Relaxed structures: I-42m Ag2ZnSnS4(110) on I-42d CuAlTe2(001)

3 cells of Ag2ZnSnS4(110) on 4 of CuAlTe2(001), with [001] along [100]; the film is strained by +4.1% and −1.0% in the plane and −0.8% along its normal. The learned potential PET-MAD placed the film on the substrate, for up to three pairs of terminations. DFT then relaxed up to 6 Å on each side of the interface, with the rest of the substrate held and the rest of the film rigid, and the same atoms of each slab alone.

The interface (36 Ag, 28 Al, 28 Cu, 72 S, 18 Sn, 56 Te and 18 Zn atoms), relaxed in r2SCAN+rVV10:
256
Lattice="-12.0345 0 0 -6.0173 -12.0345 0 0 0 60.48" pbc="T T F"
Te -13.638 -7.166 7.833
Te -7.621 -7.166 7.833
Te -7.621 -1.149 7.833
Te -1.604 -1.149 7.833
Cu -14.422 -8.392 9.831
Cu -8.404 -8.392 9.831
Cu -8.404 -2.375 9.831
Cu -2.387 -2.375 9.831
Al -12.578 -6.461 9.925
Al -6.56 -6.461 9.925
Al -6.56 -0.444 9.925
Al -0.543 -0.444 9.925
Te -13.633 -10.432 11.194
Te -7.615 -10.432 11.194
Te -10.516 -7.524 11.152
Te -4.499 -7.524 11.152
Te -13.633 -4.414 11.194
Te -7.615 -4.414 11.194
Te -10.516 -1.506 11.152
Te -4.499 -1.506 11.152
Al -12.008 -9.034 12.699
Al -5.991 -9.034 12.699
Cu -9.042 -6.019 12.651
Cu -3.025 -6.019 12.651
Al -12.008 -3.017 12.699
Al -5.991 -3.017 12.699
Cu -9.042 -0.002 12.651
Cu -3.025 -0.002 12.651
Te -16.547 -10.584 14.181
Te -10.53 -10.584 14.181
Te -13.539 -7.468 14.181
Te -7.522 -7.468 14.181
Te -10.53 -4.566 14.181
Te -4.513 -4.566 14.181
Te -7.522 -1.451 14.181
Te -1.504 -1.451 14.181
Al -15.043 -9.026 15.676
Al -9.026 -9.026 15.676
Cu -12.034 -6.017 15.676
Cu -6.017 -6.017 15.676
Al -9.026 -3.009 15.676
Al -3.009 -3.009 15.676
Cu -6.017 0 15.676
Cu 0 0 15.676
Te -13.485 -10.53 17.171
Te -7.468 -10.53 17.171
Te -10.584 -7.522 17.171
Te -4.566 -7.522 17.171
Te -13.485 -4.513 17.171
Te -7.468 -4.513 17.171
Te -10.584 -1.504 17.171
Te -4.566 -1.504 17.171
Cu -12.034 -9.026 18.666
Cu -6.017 -9.026 18.666
Al -9.026 -6.017 18.666
Al -3.009 -6.017 18.666
Cu -12.034 -3.009 18.666
Cu -6.017 -3.009 18.666
Al -9.026 0 18.666
Al -3.009 0 18.666
Te -16.547 -10.477 20.161
Te -10.53 -10.477 20.161
Te -13.539 -7.575 20.161
Te -7.522 -7.575 20.161
Te -10.53 -4.459 20.161
Te -4.513 -4.459 20.161
Te -7.522 -1.558 20.161
Te -1.504 -1.558 20.161
Cu -15.043 -9.026 21.656
Cu -9.026 -9.026 21.656
Al -12.034 -6.017 21.656
Al -6.017 -6.017 21.656
Cu -9.026 -3.009 21.656
Cu -3.009 -3.009 21.656
Al -6.017 0 21.656
Al 0 0 21.656
Te -13.592 -10.53 23.151
Te -7.575 -10.53 23.151
Te -10.477 -7.522 23.151
Te -4.459 -7.522 23.151
Te -13.592 -4.513 23.151
Te -7.575 -4.513 23.151
Te -10.477 -1.504 23.151
Te -4.459 -1.504 23.151
Al -6.069 -8.985 24.523
Al -12.023 -3.002 24.61
Cu -14.91 -6.131 24.676
Cu -8.851 -6.055 24.732
Al -6.066 -2.953 24.656
Cu -8.969 -0.044 24.673
Al -12.088 -9.068 24.755
Cu -2.939 -0.037 24.759
Te -16.548 -10.47 25.883
Te -4.409 -4.455 25.9
Te -7.888 -7.983 26.125
Cu -6.438 -5.939 26.116
Te -10.562 -4.55 26.101
Te -10.718 -10.794 26.305
Te -7.649 -1.548 26.32
Te -1.296 -1.451 26.284
Te -13.654 -7.642 26.351
Cu -12.797 -5.326 27.031
Cu -11.209 -0.414 27.399
Al -2.429 -3.617 27.64
Cu -5.494 -1.008 27.624
Al -9.871 -2.486 27.674
Al -15.662 -8.88 27.901
Te -5.835 -7.411 28.122
Al -10.18 -9.412 28.479
Te -10.049 -6.93 28.994
Te -15.63 -11.35 29.131
Te -3.868 -2.141 29.208
Ag -13.757 -5.338 29.365
Ag -7.516 -1.157 29.41
S -9.195 -3.28 29.66
S -9.168 -10.827 29.831
S -15.118 -7.499 29.777
Ag -7.947 -8.344 30.07
S -12.358 -1.157 31.113
S -12.373 -9.191 31.168
S -6.162 -5.213 31.177
Zn -4.97 -3.178 31.347
Zn -17.036 -11.289 31.425
Zn -11.1 -7.192 31.404
S -12.357 -5.107 31.413
Sn -10.949 -3.097 31.391
Sn -10.902 -11.064 31.547
Sn -4.777 -7.178 31.531
S -6.26 -1.053 31.526
S -6.155 -9.189 31.569
Ag -7.821 -5.146 33.1
Ag -1.837 -1.135 33.147
S -15.581 -11.147 33.249
Ag -13.916 -9.196 33.191
S -9.608 -7.06 33.209
S -3.567 -3.045 33.234
Ag -8.056 -9.027 33.321
Ag -14.047 -4.996 33.331
S -9.532 -3.185 33.358
Ag -8.058 -1.14 33.352
S -9.456 -11.15 33.469
S -15.426 -7.128 33.493
Sn -17.006 -11.119 35.216
Zn -10.972 -11.124 35.213
S -12.319 -9.162 35.214
S -6.311 -9.072 35.215
Sn -10.988 -7.108 35.216
Zn -4.955 -7.113 35.213
S -6.301 -5.15 35.214
S -12.328 -5.061 35.215
Zn -10.972 -3.101 35.213
Sn -4.971 -3.096 35.216
S -12.319 -1.139 35.214
S -6.311 -1.049 35.215
S -9.558 -11.116 37.081
Ag -14.016 -9.106 37.119
Ag -8.001 -9.109 37.131
S -15.575 -7.104 37.081
Ag -14.018 -5.098 37.131
Ag -7.999 -5.094 37.119
S -9.558 -3.092 37.081
Ag -8.001 -1.086 37.131
Ag -1.982 -1.083 37.119
S -15.572 -11.115 37.172
S -9.555 -7.103 37.172
S -3.538 -3.092 37.172
Zn -16.99 -11.124 39.037
Sn -10.988 -11.119 39.039
S -6.301 -9.162 39.037
S -12.328 -9.072 39.038
Zn -10.972 -7.113 39.037
Sn -4.971 -7.108 39.039
S -12.319 -5.15 39.037
S -6.311 -5.061 39.038
Sn -10.988 -3.096 39.039
Zn -4.955 -3.101 39.037
S -6.301 -1.139 39.037
S -12.328 -1.049 39.038
S -15.575 -11.116 40.904
Ag -7.999 -9.106 40.942
S -9.558 -7.104 40.904
Ag -14.016 -5.094 40.942
S -3.541 -3.092 40.904
Ag -7.999 -1.083 40.942
S -9.555 -11.115 40.996
Ag -14.018 -9.109 40.955
S -15.572 -7.103 40.996
Ag -8.001 -5.098 40.955
S -9.555 -3.092 40.996
Ag -1.984 -1.086 40.955
Sn -17.006 -11.119 42.863
Zn -10.972 -11.124 42.86
S -12.319 -9.162 42.861
S -6.311 -9.072 42.861
Sn -10.988 -7.108 42.863
Zn -4.955 -7.113 42.86
S -6.301 -5.15 42.861
S -12.328 -5.061 42.861
Zn -10.972 -3.101 42.86
Sn -4.971 -3.096 42.863
S -12.319 -1.139 42.861
S -6.311 -1.049 42.861
S -9.558 -11.116 44.727
S -15.575 -7.104 44.727
S -9.558 -3.092 44.727
S -15.572 -11.115 44.819
Ag -14.016 -9.106 44.765
Ag -8.001 -9.109 44.778
S -9.555 -7.103 44.819
Ag -14.018 -5.098 44.778
Ag -7.999 -5.094 44.765
S -3.538 -3.092 44.819
Ag -8.001 -1.086 44.778
Ag -1.982 -1.083 44.765
Zn -16.99 -11.124 46.684
Sn -10.988 -11.119 46.686
S -6.301 -9.162 46.684
S -12.328 -9.072 46.685
Zn -10.972 -7.113 46.684
Sn -4.971 -7.108 46.686
S -12.319 -5.15 46.684
S -6.311 -5.061 46.685
Sn -10.988 -3.096 46.686
Zn -4.955 -3.101 46.684
S -6.301 -1.139 46.684
S -12.328 -1.049 46.685
S -15.611 -11.167 48.559
S -9.504 -11.121 48.618
Ag -14.034 -9.197 48.62
S -9.594 -7.156 48.559
S -15.522 -7.11 48.618
Ag -8.017 -5.185 48.62
S -9.504 -3.098 48.618
S -3.577 -3.144 48.559
Ag -1.999 -1.174 48.62
Ag -7.885 -9.036 48.745
Ag -13.902 -5.025 48.745
Ag -7.885 -1.013 48.745
Zn -11.258 -11.263 50.077
Zn -5.24 -7.252 50.077
Zn -11.258 -3.24 50.077
S -12.198 -9.183 50.464
S -6.181 -5.172 50.464
S -12.198 -1.16 50.464
Sn -16.891 -11.056 50.654
Sn -10.874 -7.044 50.654
Sn -4.856 -3.033 50.654
S -6.341 -9.1 50.757
S -12.358 -5.088 50.757
S -6.341 -1.077 50.757
Ag -13.972 -10.013 51.757
Ag -7.955 -6.001 51.757
Ag -1.938 -1.99 51.757
S -15.704 -11.28 52.648
S -9.687 -7.268 52.648
S -3.669 -3.257 52.648

The strained slab of I-42m Ag2ZnSnS4(110) alone (36 Ag, 72 S, 18 Sn and 18 Zn atoms), relaxed in r2SCAN+rVV10:
144
Lattice="-12.0345 0 0 -6.0173 -12.0345 0 0 0 38.4" pbc="T T F"
S -9.71 -11.239 7.501
S -3.694 -7.227 7.5
S -9.711 -3.216 7.501
Ag -7.974 -9.979 8.392
Ag -13.993 -5.967 8.391
Ag -7.974 -1.957 8.391
S -12.367 -9.051 9.396
S -6.351 -5.039 9.395
S -12.368 -1.028 9.396
Sn -10.89 -11.017 9.5
Sn -4.872 -7.004 9.5
Sn -10.89 -2.994 9.5
S -6.195 -9.146 9.68
S -12.214 -5.134 9.679
S -6.195 -1.123 9.679
Zn -17.277 -11.215 10.076
Zn -11.261 -7.202 10.076
Zn -5.243 -3.191 10.075
Ag -13.916 -9.014 11.408
Ag -7.899 -5.001 11.407
Ag -1.881 -0.991 11.407
S -15.53 -11.091 11.537
Ag -8.024 -9.174 11.53
S -9.512 -7.079 11.537
Ag -14.042 -5.162 11.53
S -3.496 -3.068 11.536
Ag -8.024 -1.151 11.53
S -9.604 -11.137 11.591
S -3.586 -7.125 11.591
S -9.604 -3.114 11.591
Sn -17.015 -11.1 13.468
Zn -10.982 -11.105 13.465
S -12.328 -9.142 13.466
S -6.32 -9.053 13.467
Sn -10.998 -7.088 13.468
Zn -4.965 -7.093 13.465
S -6.311 -5.131 13.466
S -12.337 -5.041 13.467
Zn -10.982 -3.082 13.465
Sn -4.981 -3.077 13.468
S -12.328 -1.119 13.466
S -6.32 -1.03 13.467
S -9.568 -11.096 15.332
S -3.55 -7.085 15.332
S -9.568 -3.073 15.332
S -15.582 -11.096 15.424
Ag -14.026 -9.086 15.37
Ag -8.011 -9.09 15.383
S -9.565 -7.084 15.424
Ag -14.028 -5.078 15.383
Ag -8.008 -5.075 15.37
S -3.547 -3.073 15.424
Ag -8.011 -1.067 15.383
Ag -1.991 -1.063 15.37
Zn -16.999 -11.105 17.288
Sn -10.998 -11.1 17.291
S -12.337 -9.053 17.29
S -6.311 -9.142 17.289
Zn -10.982 -7.093 17.288
Sn -4.981 -7.088 17.291
S -12.328 -5.131 17.289
S -6.32 -5.041 17.29
Sn -10.998 -3.077 17.291
Zn -4.965 -3.082 17.288
S -6.311 -1.119 17.289
S -12.337 -1.03 17.29
S -15.585 -11.096 19.156
S -9.565 -11.096 19.247
Ag -14.028 -9.09 19.206
Ag -8.008 -9.086 19.194
S -9.568 -7.085 19.156
S -3.547 -7.084 19.247
Ag -14.026 -5.075 19.194
Ag -8.011 -5.078 19.206
S -9.565 -3.073 19.247
S -3.55 -3.073 19.156
Ag -8.008 -1.063 19.194
Ag -1.993 -1.067 19.206
Sn -17.015 -11.1 21.114
Zn -10.982 -11.105 21.112
S -12.328 -9.142 21.112
S -6.32 -9.053 21.113
Sn -10.998 -7.088 21.114
Zn -4.965 -7.093 21.112
S -6.311 -5.131 21.112
S -12.337 -5.041 21.113
Zn -10.982 -3.082 21.112
Sn -4.981 -3.077 21.114
S -12.328 -1.119 21.112
S -6.32 -1.03 21.113
S -9.568 -11.096 22.979
Ag -14.026 -9.086 23.017
Ag -8.011 -9.09 23.03
S -3.55 -7.085 22.979
Ag -14.028 -5.078 23.03
Ag -8.008 -5.075 23.017
S -9.568 -3.073 22.979
Ag -8.011 -1.067 23.03
Ag -1.991 -1.063 23.017
S -15.582 -11.096 23.071
S -9.565 -7.084 23.071
S -3.547 -3.073 23.071
Zn -16.999 -11.105 24.935
Sn -10.998 -11.1 24.938
S -12.337 -9.053 24.937
S -6.311 -9.142 24.936
Zn -10.982 -7.093 24.935
Sn -4.981 -7.088 24.938
S -12.328 -5.131 24.936
S -6.32 -5.041 24.937
Sn -10.998 -3.077 24.938
Zn -4.965 -3.082 24.935
S -6.311 -1.119 24.936
S -12.337 -1.03 24.937
S -15.621 -11.148 26.811
S -9.604 -7.136 26.811
S -3.586 -3.125 26.811
S -9.514 -11.102 26.87
Ag -14.043 -9.178 26.871
S -15.531 -7.091 26.87
Ag -8.026 -5.166 26.871
S -9.514 -3.079 26.87
Ag -2.009 -1.155 26.871
Ag -7.895 -9.017 26.996
Ag -13.912 -5.005 26.996
Ag -7.895 -0.994 26.996
Zn -11.267 -11.244 28.329
Zn -5.25 -7.232 28.329
Zn -11.267 -3.221 28.329
S -12.207 -9.164 28.716
S -6.19 -5.153 28.716
S -12.207 -1.141 28.716
Sn -16.901 -11.037 28.906
Sn -10.883 -7.025 28.906
Sn -4.866 -3.013 28.906
S -6.35 -9.081 29.009
S -12.368 -5.069 29.009
S -6.35 -1.058 29.009
Ag -13.982 -9.993 30.009
Ag -7.965 -5.982 30.009
Ag -1.948 -1.97 30.009
S -15.713 -11.26 30.9
S -9.696 -7.249 30.9
S -3.679 -3.237 30.9
